Relaxed point defects in HgGeAg2S4 (I-42m)

Each is one defect in a periodic cell, named by the atoms that it adds and removes. Nearby atoms may have rearranged, and its site needn't be the most stable one. Unless it was free, the lattice is the bulk crystal's, which may come from another functional.

One S vacancy (Ag12Ge6Hg6S23, charge +2), relaxed in r2SCAN:
47
Lattice="2.8137 -8.441 -5.8494 -2.8137 8.441 -5.8494 11.2547 0 0" pbc="T T T"
Hg 5.819 -0.041 -11.658
S 3.971 -1.345 -10.415
S 9.614 -1.631 -10.331
S 7.256 1.552 -10.325
Ag 5.483 -2.629 -8.882
Ag 11.167 -2.886 -8.807
Ag 8.377 -0.094 -8.772
Ag 5.688 2.819 -8.824
Ag 3.097 -0.438 -8.322
Ag -0.491 3.089 -8.311
S 4.344 -4.317 -7.263
S 9.973 -4.41 -7.198
S 1.136 -1.348 -7.205
S 6.859 -1.317 -7.184
S 9.883 1.138 -7.156
S 4.438 1.296 -7.215
S 6.876 4.344 -7.208
S 1.256 4.435 -7.211
Ge 6.04 -5.226 -6.285
Ge 11.29 -5.637 -5.868
Hg 8.636 -2.631 -5.868
Hg 2.812 2.81 -5.883
Ge -0.021 5.69 -5.854
Ge 5.674 0.026 -5.831
Ge 11.252 -0.005 -5.817
Hg 8.409 2.814 -5.793
Ge 5.557 5.537 -5.846
Hg 2.804 -2.662 -5.737
S 12.66 -4.454 -4.539
S 6.953 -4.346 -4.533
S 1.271 1.283 -4.527
S -1.264 4.427 -4.502
S 10.109 -1.274 -4.357
S 4.41 -1.22 -4.45
S 6.928 1.218 -4.419
S 4.273 4.367 -4.446
Ag 5.636 -2.855 -2.979
Ag 2.797 0.042 -2.994
Ag 5.612 2.806 -2.974
Ag 0.037 2.875 -3.031
Ag 11.393 -2.99 -2.921
Ag 8.501 -0.043 -2.855
S 7.182 -1.625 -1.408
S 1.569 -1.498 -1.425
S 4.094 1.485 -1.38
S 9.779 1.63 -1.43
Hg 10.86 -0.359 -0.383

One S vacancy (Ag12Ge6Hg6S23, charge -2), loosely relaxed in r2SCAN:
47
Lattice="2.8137 -8.441 -5.8494 -2.8137 8.441 -5.8494 11.2547 0 0" pbc="T T T"
S 9.746 -1.506 -10.604
S 4.064 -1.455 -10.485
S 7.216 1.555 -10.375
Hg 0.662 0.683 -10.276
Ag 11.13 -2.783 -8.972
Ag 5.649 -2.683 -8.949
Ag 8.481 -0.184 -8.918
Ag 5.555 2.779 -8.888
Ag 2.828 -0.332 -8.651
Ag -0.299 2.83 -8.598
S 4.498 -4.306 -7.372
S 4.337 1.209 -7.29
S 1.234 4.34 -7.271
S 6.83 4.314 -7.304
S 10.046 -4.32 -7.217
S 6.898 -1.275 -7.233
S 1.152 -1.403 -7.142
S 9.867 1.126 -7.141
Hg 2.947 -2.937 -5.96
Ge 11.312 -5.661 -5.923
Ge 5.623 -0.019 -5.897
Hg 2.779 2.77 -5.871
Ge 5.617 5.632 -5.923
Ge -0.044 5.67 -5.945
Ge 5.448 -5.831 -5.828
Ge 11.231 -0.046 -5.803
Hg 8.4 2.894 -5.84
Hg 8.438 -2.862 -5.742
S 6.845 -4.394 -4.56
S 4.344 4.352 -4.562
S 12.553 -4.373 -4.515
S 4.303 -1.212 -4.534
S 1.253 1.231 -4.476
S 6.897 1.214 -4.519
S -1.195 4.352 -4.509
S 9.987 -1.268 -4.404
Ag 5.558 -2.862 -3.058
Ag 5.739 2.929 -3.022
Ag 11.35 -2.816 -2.876
Ag 2.779 -0.033 -2.795
Ag 8.486 0.075 -2.809
Ag 0.001 2.796 -2.834
S 7.118 -1.615 -1.462
S 4.14 1.665 -1.531
S 1.448 -1.476 -1.254
S 9.818 1.496 -1.25
Hg 5.673 0.146 -0.235

One S vacancy (Ag12Ge6Hg6S23, charge -1, atomic moments summing to 0.7 μB), relaxed in r2SCAN:
47
Lattice="2.8137 -8.441 -5.8494 -2.8137 8.441 -5.8494 11.2547 0 0" pbc="T T T"
S 9.752 -1.502 -10.581
S 4.044 -1.478 -10.463
Hg 0.921 0.96 -10.527
S 7.201 1.558 -10.355
Ag 11.128 -2.791 -8.956
Ag 5.652 -2.673 -8.936
Ag 8.493 -0.172 -8.91
Ag 5.571 2.783 -8.844
Ag 2.814 -0.332 -8.656
Ag -0.325 2.816 -8.613
S 4.438 -4.317 -7.368
S 4.323 1.2 -7.28
S 1.211 4.327 -7.273
S 6.833 4.324 -7.281
S 10.022 -4.348 -7.223
S 1.139 -1.39 -7.178
S 6.886 -1.276 -7.234
S 9.867 1.128 -7.157
Ge 5.568 -5.703 -5.951
Ge 11.299 -5.67 -5.914
Hg 2.895 -2.896 -5.906
Ge 5.61 -0.021 -5.886
Hg 2.767 2.777 -5.874
Ge 5.624 5.637 -5.893
Ge -0.066 5.655 -5.945
Hg 8.454 -2.823 -5.816
Ge 11.219 -0.051 -5.812
Hg 8.386 2.885 -5.82
S 6.842 -4.419 -4.561
S 4.337 4.345 -4.554
S 12.531 -4.37 -4.507
S 4.317 -1.24 -4.516
S 1.252 1.213 -4.488
S 6.898 1.189 -4.501
S -1.208 4.342 -4.5
S 9.982 -1.281 -4.408
Ag 5.571 -2.883 -3.023
Ag 5.732 2.892 -3.021
Ag 11.347 -2.803 -2.856
Ag -0.035 2.743 -2.866
Ag 2.743 -0.084 -2.826
Ag 8.51 0.065 -2.793
S 7.128 -1.62 -1.451
S 4.122 1.597 -1.515
S 1.426 -1.461 -1.22
S 9.826 1.484 -1.214
Hg 5.698 0.084 -0.15

One Ag vacancy (Ag11Ge6Hg6S24, charge -1), loosely relaxed in r2SCAN:
47
Lattice="2.8137 -8.441 -5.8494 -2.8137 8.441 -5.8494 11.2547 0 0" pbc="T T T"
Hg 5.648 -0.014 -11.675
Hg 0.067 0.095 -11.61
S 4.047 -1.544 -10.329
S 9.682 -1.523 -10.347
S 7.19 1.562 -10.343
S 1.472 1.73 -10.259
Ag 5.647 -2.816 -8.793
Ag 11.257 -2.77 -8.774
Ag 2.725 0.074 -8.835
Ag 5.624 2.819 -8.762
Ag 8.516 0.088 -8.711
S 10.179 1.338 -7.298
S 1.075 4.281 -7.307
S 4.396 -4.367 -7.231
S 9.994 -4.359 -7.222
S 1.292 -1.265 -7.187
S 6.892 -1.224 -7.239
S 4.336 1.259 -7.214
S 6.925 4.365 -7.216
Ge 5.612 -5.656 -5.851
Ge 5.608 0.003 -5.863
Ge 11.246 0.012 -5.867
Hg 8.555 2.748 -5.928
Hg 2.696 2.869 -5.929
Ge 0.012 5.611 -5.874
Ge 5.652 5.623 -5.868
Ge 11.276 -5.6 -5.849
Hg 2.752 -2.909 -5.767
Hg 8.425 -2.803 -5.831
S 6.877 -4.372 -4.493
S 4.384 -1.29 -4.498
S 10.019 -1.273 -4.478
S 1.264 1.232 -4.468
S 6.891 1.269 -4.523
S -1.264 4.392 -4.474
S 4.365 4.359 -4.529
S 12.606 -4.548 -4.409
Ag 11.347 -2.895 -2.993
Ag 5.551 -2.897 -2.858
Ag 2.814 -0.049 -2.916
Ag 8.424 0.002 -2.94
Ag -0.002 2.819 -2.922
Ag 5.622 2.819 -2.942
S 7.179 -1.588 -1.39
S 4.08 1.54 -1.371
S 9.676 1.55 -1.38
S 1.52 -1.553 -1.338

One Hg vacancy (Ag12Ge6Hg5S24, charge -2), relaxed in r2SCAN:
47
Lattice="2.8137 -8.441 -5.8494 -2.8137 8.441 -5.8494 11.2547 0 0" pbc="T T T"
Hg 5.627 0 -11.683
S 9.768 -1.485 -10.5
S 1.491 1.49 -10.501
S 7.169 1.595 -10.352
S 4.09 -1.592 -10.346
Ag 11.218 -2.733 -8.897
Ag 8.528 -0.05 -8.89
Ag 2.73 0.058 -8.887
Ag 0.05 2.741 -8.893
Ag 5.672 -2.808 -8.773
Ag 5.594 2.809 -8.772
S 4.408 -4.349 -7.216
S 10.022 -4.308 -7.246
S 1.262 -1.253 -7.225
S 6.918 -1.209 -7.239
S 4.342 1.214 -7.236
S 9.998 1.256 -7.227
S 1.238 4.313 -7.241
S 6.853 4.354 -7.217
Ge 11.278 -5.639 -5.916
Hg 8.472 -2.788 -5.851
Ge 0.001 0.001 -5.855
Ge 5.629 0 -5.859
Ge -0.018 5.642 -5.912
Ge 5.611 -5.65 -5.807
Hg 2.793 -2.866 -5.839
Hg 2.784 2.788 -5.842
Hg 8.463 2.864 -5.839
Ge 5.649 5.653 -5.807
S 6.904 -4.329 -4.503
S 12.446 -4.343 -4.464
S 4.348 -1.239 -4.49
S 9.998 -1.228 -4.459
S 1.257 1.23 -4.455
S 6.91 1.236 -4.489
S -1.189 4.342 -4.467
S 4.359 4.329 -4.503
Ag 5.593 -2.826 -2.922
Ag 5.668 2.825 -2.921
Ag 11.314 -2.739 -2.821
Ag 2.759 -0.09 -2.813
Ag 8.5 0.085 -2.81
Ag -0.056 2.75 -2.817
S 7.169 -1.586 -1.372
S 4.088 1.587 -1.374
S 1.484 -1.491 -1.205
S 9.776 1.492 -1.207

One Ge vacancy (Ag12Ge5Hg6S24, charge -4), loosely relaxed in r2SCAN:
47
Lattice="2.8137 -8.441 -5.8494 -2.8137 8.441 -5.8494 11.2547 0 0" pbc="T T T"
Hg 5.624 0.007 -11.685
S 4.087 -1.57 -10.352
S 9.677 -1.548 -10.312
S 1.579 1.549 -10.314
S 7.172 1.57 -10.35
Ag 5.626 -2.82 -8.725
Ag 11.378 -2.792 -8.746
Ag 2.783 -0.107 -8.704
Ag 8.474 0.1 -8.699
Ag -0.108 2.789 -8.74
Ag 5.635 2.816 -8.72
S 1.116 -1.133 -7.254
S 10.13 1.143 -7.25
S 4.349 -4.365 -7.164
S 9.973 -4.358 -7.204
S 6.897 -1.275 -7.182
S 4.357 1.273 -7.184
S 1.288 4.362 -7.205
S 6.905 4.372 -7.168
Hg 2.625 -2.612 -6.156
Hg 8.614 2.61 -6.165
Ge 5.614 -5.646 -5.858
Ge 11.257 -5.59 -5.865
Ge 5.627 -0.001 -5.852
Ge -0.001 5.59 -5.867
Ge 5.64 5.649 -5.856
Hg 8.571 -2.663 -5.488
Hg 2.687 2.662 -5.49
S 6.892 -4.403 -4.499
S 12.533 -4.348 -4.532
S 4.366 -1.278 -4.514
S 10.127 -1.155 -4.515
S 1.128 1.158 -4.516
S 6.889 1.276 -4.514
S -1.275 4.342 -4.538
S 4.368 4.4 -4.499
Ag 11.16 -2.754 -2.976
Ag 8.53 -0.078 -3.017
Ag 2.724 0.073 -3.022
Ag 0.101 2.754 -2.971
Ag 5.614 -2.815 -2.94
Ag 5.651 2.816 -2.936
S 1.576 -1.559 -1.377
S 7.186 -1.537 -1.375
S 4.065 1.542 -1.381
S 9.679 1.56 -1.377
Hg 0 0 -0.005

One Ge vacancy (Ag12Ge5Hg6S24, charge -3, atomic moments summing to 0.8 μB), loosely relaxed in r2SCAN:
47
Lattice="2.8137 -8.441 -5.8494 -2.8137 8.441 -5.8494 11.2547 0 0" pbc="T T T"
S 4.082 -1.565 -10.343
S 9.683 -1.563 -10.318
S 1.575 1.563 -10.319
S 7.176 1.565 -10.341
Ag 11.362 -2.805 -8.763
Ag -0.097 2.802 -8.76
Ag 5.635 -2.814 -8.729
Ag 2.794 -0.088 -8.727
Ag 8.464 0.083 -8.725
Ag 5.622 2.812 -8.726
S 1.131 -1.147 -7.285
S 10.121 1.152 -7.283
S 9.974 -4.357 -7.188
S 4.333 -4.349 -7.17
S 6.9 -1.277 -7.174
S 4.354 1.276 -7.174
S 1.285 4.359 -7.19
S 6.921 4.354 -7.173
Hg 2.626 -2.613 -6.109
Hg 8.616 2.613 -6.112
Ge 5.611 -5.621 -5.854
Ge 11.26 -5.596 -5.861
Ge 5.627 -0.001 -5.852
Ge -0.003 5.594 -5.862
Ge 5.644 5.624 -5.854
Hg 8.439 -8.437 -5.848
Hg 8.558 -2.678 -5.497
Hg 2.697 2.679 -5.498
S 10.129 -1.148 -4.557
S 1.127 1.151 -4.557
S 6.885 -4.39 -4.484
S 12.509 -4.333 -4.499
S 4.349 -1.26 -4.501
S 6.905 1.258 -4.5
S -1.251 4.33 -4.502
S 4.373 4.389 -4.484
Ag 11.129 -2.717 -2.98
Ag 8.54 -0.098 -3.022
Ag 2.715 0.095 -3.025
Ag 0.132 2.719 -2.977
Ag 5.591 -2.81 -2.94
Ag 5.67 2.812 -2.937
S 1.569 -1.559 -1.374
S 7.195 -1.557 -1.373
S 4.059 1.56 -1.377
S 9.688 1.559 -1.375
Hg 0 0 -0.005

One interstitial S atom (Ag12Ge6Hg6S25, charge -2), loosely relaxed in r2SCAN:
49
Lattice="2.8137 -8.441 -5.8494 -2.8137 8.441 -5.8494 11.2547 0 0" pbc="T T T"
S 9.518 -1.059 -10.75
S 4.171 -1.29 -10.507
S 1.546 1.514 -10.426
S 7.229 1.462 -10.111
Ag 11.147 -2.061 -9.074
Ag 5.436 -2.702 -8.824
Ag 2.501 -0.222 -8.816
Ag 5.516 2.813 -8.799
Ag 8.569 -0.219 -8.554
Ag 0.097 2.494 -8.622
S 4.389 0.95 -7.426
S 6.942 4.273 -7.35
S 4.399 -4.482 -7.282
S 1.307 4.326 -7.326
S 6.947 -1.552 -7.165
S 1.142 -1.399 -7.067
S 9.921 1.275 -6.986
S 10.164 -4.428 -6.878
Hg 2.958 2.533 -6.097
Ge 0.238 5.708 -5.954
Ge 5.604 -0.259 -5.933
Hg 3.366 8.273 -5.943
Ge 5.699 -5.639 -5.839
Hg 2.789 -3.169 -5.796
Ge 11.226 -0.04 -5.717
Ge 11.325 -5.706 -5.585
Hg 8.59 -3.02 -5.606
Hg 8.424 2.894 -5.597
Ge 5.908 5.341 -5.638
S 3.868 4.549 -4.889
S 4.167 -1.347 -4.608
S 6.587 1.113 -4.555
S 1.262 1.313 -4.486
S -1.106 4.759 -4.513
S 6.724 -4.326 -4.356
S 9.904 -1.133 -4.301
S 12.605 -4.489 -4.209
S 6.974 4.277 -3.913
Ag 4.913 2.856 -3.266
Ag -0.174 2.947 -3.105
Ag 3.079 0.335 -2.952
Ag 11.24 -2.741 -2.928
Ag 5.512 -2.507 -2.85
Ag 8.247 0.347 -2.837
S 7.419 -1.687 -1.555
S 1.81 -1.533 -1.595
S 9.752 1.689 -1.341
S 4.326 1.642 -1.231
Hg 0.219 -0.047 -0.384

One interstitial S atom (Ag12Ge6Hg6S25, charge -1, atomic moments summing to 0.8 μB), relaxed in r2SCAN:
49
Lattice="2.8137 -8.441 -5.8494 -2.8137 8.441 -5.8494 11.2547 0 0" pbc="T T T"
S 9.66 -1.11 -10.554
S 4.09 -1.381 -10.435
S 1.619 1.535 -10.377
S 7.235 1.492 -10.181
Ag 11.232 -2.392 -8.989
Ag 5.481 -2.729 -8.814
Ag 5.579 2.806 -8.823
Ag 2.701 -0.086 -8.734
Ag 0.102 2.615 -8.689
Ag 8.466 -0.096 -8.572
S 6.866 4.383 -7.378
S 4.415 1.12 -7.302
S 1.287 4.399 -7.338
S 4.384 -4.423 -7.242
S 6.895 -1.444 -7.185
S 1.214 -1.327 -7.139
S 9.968 1.282 -7.096
S 10.118 -4.449 -7.005
Hg 2.73 2.613 -6.062
Ge 5.684 -5.614 -5.855
Ge 5.615 -0.153 -5.878
Ge 0.126 5.684 -5.923
Hg 3.093 8.377 -5.879
Hg 2.799 -2.989 -5.793
Hg 8.552 -2.945 -5.792
Ge 11.21 -0.037 -5.788
Hg 8.354 2.906 -5.844
Ge 11.319 -5.684 -5.674
Ge 5.789 5.473 -5.677
S 3.924 4.401 -4.712
S 4.264 -1.318 -4.528
S 6.787 1.104 -4.504
S 1.25 1.229 -4.478
S -1.136 4.532 -4.531
S 6.829 -4.338 -4.435
S 9.934 -1.217 -4.405
S 12.616 -4.469 -4.309
S 6.902 4.335 -4.005
Ag 5.202 2.791 -3.189
Ag 11.274 -2.798 -2.989
Ag -0.038 2.885 -3.024
Ag 5.656 -2.641 -2.905
Ag 2.919 0.124 -2.914
Ag 8.362 0.083 -2.825
S 1.653 -1.558 -1.487
S 9.724 1.647 -1.378
S 7.319 -1.65 -1.347
S 4.196 1.57 -1.31
Hg 0.173 0.09 -0.249

One interstitial Ag atom (Ag13Ge6Hg6S24, charge +1), loosely relaxed in r2SCAN:
49
Lattice="2.8137 -8.441 -5.8494 -2.8137 8.441 -5.8494 11.2547 0 0" pbc="T T T"
Hg 11.2 0.088 -11.606
S 4.186 -1.448 -10.317
S 9.573 -1.447 -10.333
S 1.556 1.576 -10.304
S 7.085 1.682 -10.28
Ag 5.646 -2.843 -8.779
Ag 11.024 -2.77 -8.793
Ag 2.782 -0.036 -8.78
Ag 8.118 -0.036 -8.809
Ag 0 2.806 -8.701
Ag 5.558 2.87 -8.588
S 4.356 -4.392 -7.258
S 1.287 -1.389 -7.272
S 10.023 0.986 -7.343
S 6.801 4.699 -7.338
S 9.944 -4.371 -7.207
S 4.311 1.186 -7.174
S 1.222 4.416 -7.186
S 6.817 -1.333 -7.139
Hg 8.393 -8.219 -5.867
Ge 5.596 -5.608 -5.851
Hg 2.788 -2.957 -5.869
Ge 0.076 -0.166 -5.881
Hg 2.791 2.822 -5.855
Hg 9.621 2.826 -5.865
Ge 5.493 5.823 -5.919
Ge 11.201 -5.621 -5.846
Hg 8.395 -2.866 -5.777
Ge 5.493 -0.148 -5.782
Ag 6.82 2.857 -5.848
Ge 0.1 5.807 -5.829
S 4.354 4.42 -4.553
S 12.518 -4.45 -4.47
S 4.182 -1.356 -4.454
S 10.054 -1.349 -4.49
S 1.189 1.252 -4.543
S 6.841 -4.396 -4.437
S 6.778 1.012 -4.369
S -1.166 4.613 -4.352
Ag 5.642 2.848 -2.99
Ag 5.594 -2.799 -2.937
Ag 11.513 -2.768 -2.941
Ag 8.577 -0.106 -2.922
Ag 2.741 0.064 -2.928
Ag -0.048 2.753 -2.892
S 7.018 -1.395 -1.397
S 4.016 1.635 -1.426
S 9.634 1.553 -1.356
S 1.553 -1.454 -1.286

One interstitial Hg atom (Ag12Ge6Hg7S24, charge +2), loosely relaxed in r2SCAN:
49
Lattice="2.8137 -8.441 -5.8494 -2.8137 8.441 -5.8494 11.2547 0 0" pbc="T T T"
Hg 11.202 0.116 -11.612
S 4.203 -1.435 -10.299
S 9.582 -1.446 -10.334
S 1.544 1.584 -10.292
S 7.099 1.673 -10.282
Ag 5.673 -2.85 -8.792
Ag 11.042 -2.746 -8.791
Ag 2.78 -0.017 -8.783
Ag 8.121 -0.04 -8.809
Ag 0.027 2.836 -8.687
Ag 5.503 2.839 -8.684
S 10.04 0.958 -7.35
S 4.374 -4.394 -7.276
S 1.326 -1.409 -7.269
S 6.763 4.685 -7.34
S 9.971 -4.352 -7.206
S 4.308 1.209 -7.173
S 1.238 4.447 -7.175
S 6.821 -1.327 -7.137
Ge 5.581 -5.62 -5.854
Hg 2.779 -3.027 -5.879
Ge 0.089 -0.21 -5.887
Hg 6.901 2.828 -5.874
Hg 9.896 2.821 -5.884
Ge 5.455 5.857 -5.883
Hg 8.381 -8.201 -5.849
Ge 11.209 -5.614 -5.838
Hg 8.392 -2.894 -5.78
Ge 5.432 -0.193 -5.82
Hg 2.762 2.821 -5.843
Ge 0.108 5.845 -5.82
S 4.372 4.394 -4.556
S 6.807 -4.375 -4.451
S 4.154 -1.371 -4.461
S 10.028 -1.35 -4.493
S 1.175 1.24 -4.55
S 12.509 -4.452 -4.44
S 6.71 1.022 -4.366
S -1.161 4.619 -4.364
Ag 11.489 -2.746 -2.952
Ag 5.59 -2.761 -2.934
Ag 8.579 -0.069 -2.929
Ag 2.694 0.024 -2.942
Ag -0.041 2.754 -2.878
Ag 5.576 2.883 -2.865
S 7.027 -1.378 -1.405
S 3.974 1.587 -1.421
S 9.634 1.563 -1.355
S 1.527 -1.458 -1.274

One interstitial Hg atom (Ag12Ge6Hg7S24, charge +1, atomic moments summing to 0.7 μB), relaxed in r2SCAN:
49
Lattice="2.8137 -8.441 -5.8494 -2.8137 8.441 -5.8494 11.2547 0 0" pbc="T T T"
Hg 11.202 0.085 -11.577
S 9.542 -1.462 -10.347
S 4.251 -1.364 -10.317
S 1.539 1.597 -10.294
S 7.112 1.653 -10.288
Ag 11.054 -2.814 -8.902
Ag 2.768 -0.031 -8.784
Ag 5.648 -2.797 -8.75
Ag 8.159 -0.007 -8.744
Ag 5.511 2.775 -8.674
Ag 0.02 2.876 -8.676
S 10.17 0.929 -7.439
S 6.627 4.717 -7.44
S 4.367 -4.421 -7.297
S 1.328 -1.469 -7.31
S 9.982 -4.33 -7.196
S 4.291 1.188 -7.162
S 1.247 4.458 -7.165
S 6.822 -1.305 -7.092
Hg 8.404 -8.181 -5.914
Ge 5.583 -5.617 -5.859
Hg 2.767 -3.05 -5.92
Ge 0.12 -0.222 -5.941
Ge 5.423 5.869 -5.94
Ge 11.21 -5.617 -5.838
Ge 5.399 -0.196 -5.773
Hg 2.768 2.823 -5.847
Hg 9.767 2.792 -5.816
Hg 7.027 2.856 -5.812
Ge 0.144 5.845 -5.774
Hg 8.408 -2.872 -5.735
S 1.223 1.197 -4.575
S 4.319 4.448 -4.576
S 4.106 -1.432 -4.469
S 10.066 -1.33 -4.499
S 6.818 -4.39 -4.449
S 12.497 -4.442 -4.441
S 6.514 0.994 -4.23
S -0.975 4.653 -4.234
Ag 8.555 0.017 -3.051
Ag 5.593 -2.768 -2.934
Ag 11.452 -2.784 -2.893
Ag 2.711 -0.004 -2.902
Ag -0.007 2.629 -2.891
Ag 5.542 3.021 -2.886
S 7.026 -1.324 -1.458
S 3.986 1.624 -1.444
S 9.625 1.536 -1.345
S 1.532 -1.485 -1.239

One interstitial Ge atom (Ag12Ge7Hg6S24, charge +4), loosely relaxed in r2SCAN:
49
Lattice="2.8137 -8.441 -5.8494 -2.8137 8.441 -5.8494 11.2547 0 0" pbc="T T T"
S 4.185 -1.462 -10.402
S 9.757 -1.476 -10.343
S 7.262 1.545 -10.33
S 1.571 1.628 -10.235
Ag 5.618 2.796 -9.002
Ag 2.657 -0.155 -8.921
Ag 8.294 -0.151 -8.813
Ag 11.224 -2.635 -8.675
Ag 5.244 -2.672 -8.597
Ag -0.002 2.824 -8.636
S 4.332 -4.501 -7.26
S 10.065 -4.335 -7.256
S 10.038 0.997 -7.34
S 1.218 4.633 -7.331
S 6.866 -1.376 -7.229
S 1.44 -1.33 -7.145
S 4.387 1.365 -7.069
S 6.86 4.258 -7.076
Hg 8.48 -8.223 -5.885
Ge 5.613 -5.661 -5.854
Ge 11.269 -5.595 -5.851
Hg 8.404 -3.027 -5.893
Ge 5.597 -0.213 -5.858
Ge 11.28 -0.208 -5.863
Hg 1.815 2.832 -5.887
Ge 5.624 2.815 -5.877
Hg 9.449 2.803 -5.892
Ge -0.027 5.842 -5.858
Ge 5.652 5.837 -5.863
Hg 2.777 -8.174 -5.768
Hg 2.852 -3.078 -5.778
S 6.833 1.362 -4.674
S 4.432 4.269 -4.661
S 9.881 -1.349 -4.558
S 6.816 -4.364 -4.485
S 4.315 -1.344 -4.486
S 12.495 -4.432 -4.389
S 1.243 1.05 -4.414
S -1.25 4.588 -4.408
Ag 11.405 -2.654 -3.065
Ag -0.003 2.822 -3.098
Ag 5.785 -2.679 -2.961
Ag 2.829 -0.184 -2.841
Ag 8.834 -0.144 -2.742
Ag 5.662 2.751 -2.703
S 7.2 -1.432 -1.381
S 3.99 1.505 -1.404
S 9.741 1.689 -1.407
S 1.371 -1.478 -1.292

One interstitial Ge atom (Ag12Ge7Hg6S24, charge +2), loosely relaxed in r2SCAN:
49
Lattice="2.8137 -8.441 -5.8494 -2.8137 8.441 -5.8494 11.2547 0 0" pbc="T T T"
S 9.555 -1.365 -10.462
S 4.254 -1.52 -10.285
S 7.098 1.714 -10.278
S 1.516 1.607 -10.246
Ag 10.923 -2.776 -8.907
Ag 2.706 -0.14 -8.856
Ag 8.106 -0.049 -8.864
Ag 5.766 -2.961 -8.802
Ag -0.063 2.841 -8.673
Ag 5.576 2.903 -8.579
S 9.963 0.968 -7.351
S 4.401 -4.413 -7.261
S 1.204 -1.46 -7.315
S 4.278 1.162 -7.334
S 9.923 -4.378 -7.187
S 6.835 -1.326 -7.174
S 1.282 4.411 -7.216
S 6.839 4.464 -7.102
Ge 5.474 5.924 -6.069
Hg 2.836 2.754 -5.992
Hg 2.793 -2.967 -5.924
Ge 11.293 -0.199 -5.906
Ge 5.455 -0.102 -5.923
Hg 9.738 2.811 -5.873
Ge 0.16 5.796 -5.85
Hg 2.901 -8.341 -5.839
Hg 8.458 -8.273 -5.775
Ge 5.592 -5.637 -5.813
Ge 11.245 -5.6 -5.828
Hg 8.388 -2.834 -5.747
Ge 6.879 3.678 -4.713
S 4.494 4.399 -4.658
S 1.172 1.263 -4.626
S 6.721 1.267 -4.629
S 12.501 -4.382 -4.454
S 4.199 -1.303 -4.548
S 6.869 -4.415 -4.445
S 9.99 -1.29 -4.448
S -1.096 4.604 -4.365
Ag 2.628 -0.011 -3.051
Ag 8.443 0.216 -3.102
Ag 5.557 -2.791 -3.04
Ag 11.282 -2.833 -2.879
Ag 0.004 2.7 -2.863
Ag 5.832 2.255 -2.477
S 7.023 -1.341 -1.563
S 1.56 -1.544 -1.33
S 3.86 1.401 -1.325
S 9.641 1.544 -1.346

One interstitial Ge atom (Ag12Ge7Hg6S24, charge +3, atomic moments summing to 0.7 μB), relaxed in r2SCAN:
49
Lattice="2.8137 -8.441 -5.8494 -2.8137 8.441 -5.8494 11.2547 0 0" pbc="T T T"
S 4.162 -1.492 -10.364
S 9.724 -1.44 -10.316
S 1.59 1.586 -10.277
S 7.186 1.597 -10.323
Ag 5.497 -2.856 -8.775
Ag 2.797 -0.051 -8.818
Ag 8.27 -0.053 -8.8
Ag -0.006 2.821 -8.754
Ag 5.623 2.817 -8.785
Ag 11.175 -2.684 -8.693
S 10.024 -4.378 -7.266
S 6.888 -1.403 -7.251
S 10.053 1.049 -7.329
S 1.202 4.573 -7.325
S 4.358 -4.436 -7.235
S 1.377 -1.317 -7.189
S 4.325 1.213 -7.085
S 6.925 4.416 -7.091
Hg 8.443 -8.274 -5.867
Ge 5.627 -5.646 -5.857
Ge 11.254 -5.609 -5.857
Hg 8.436 -2.974 -5.876
Ge 5.617 -0.252 -5.862
Ge 11.272 -0.182 -5.856
Ge 5.632 2.812 -5.858
Hg 9.326 2.806 -5.861
Ge -0.014 5.809 -5.854
Ge 5.631 5.877 -5.865
Hg 2.803 -8.261 -5.795
Hg 2.826 -2.992 -5.805
Hg 1.956 2.831 -5.848
S 6.919 1.211 -4.632
S 4.348 4.406 -4.626
S 6.885 -4.41 -4.479
S 4.34 -1.378 -4.465
S 9.909 -1.324 -4.518
S 12.475 -4.392 -4.433
S 1.221 1.068 -4.388
S -1.232 4.569 -4.387
Ag 5.798 -2.772 -2.952
Ag 11.275 -2.761 -2.964
Ag -0.005 2.824 -2.994
Ag 2.88 -0.135 -2.859
Ag 8.582 0.028 -2.916
Ag 5.654 2.764 -2.875
S 7.172 -1.411 -1.401
S 4.031 1.552 -1.416
S 9.713 1.623 -1.383
S 1.439 -1.495 -1.334

One interstitial Ge atom (Ag12Ge7Hg6S24, charge +1, atomic moments summing to 0.7 μB), loosely relaxed in r2SCAN:
49
Lattice="2.8137 -8.441 -5.8494 -2.8137 8.441 -5.8494 11.2547 0 0" pbc="T T T"
Hg 0.035 0.063 -11.606
S 9.463 -1.349 -10.394
S 4.277 -1.388 -10.33
S 1.51 1.617 -10.254
S 7.124 1.71 -10.303
Ag 11.011 -2.816 -9.132
Ag 5.656 -2.921 -8.827
Ag 2.629 -0.176 -8.823
Ag 8.092 0.068 -8.674
Ag 0.008 2.97 -8.674
Ag 5.594 2.8 -8.591
S 10.222 0.919 -7.519
S 4.389 -4.481 -7.288
S 1.222 -1.577 -7.315
S 4.197 1.165 -7.3
S 9.978 -4.281 -7.201
S 6.764 -1.327 -7.156
S 1.305 4.463 -7.174
S 6.742 4.469 -7.113
Ge 0.089 -0.235 -5.957
Hg 9.523 2.732 -5.958
Ge 5.397 5.89 -5.97
Hg 8.504 -8.224 -5.855
Hg 2.832 -3.041 -5.947
Ge 5.367 -0.112 -5.906
Hg 2.876 2.867 -5.872
Ge 5.605 -5.668 -5.837
Ge 11.24 -5.544 -5.837
Hg 8.376 -2.809 -5.751
Ge 0.166 5.795 -5.775
Ge 7.231 3.533 -4.946
S 1.235 1.208 -4.671
S 6.562 1.252 -4.555
S 4.444 4.404 -4.551
S 6.887 -4.448 -4.465
S 4.171 -1.355 -4.517
S 9.972 -1.238 -4.47
S 12.48 -4.349 -4.424
S -0.863 4.626 -4.207
Ag 8.448 0.32 -3.142
Ag 5.612 -2.811 -3.037
Ag 2.562 -0.103 -2.999
Ag 11.213 -2.805 -2.853
Ag 0.021 2.523 -2.933
Ag 5.742 2.49 -2.503
S 7.076 -1.357 -1.573
S 3.866 1.409 -1.386
S 9.637 1.568 -1.327
S 1.502 -1.578 -1.245
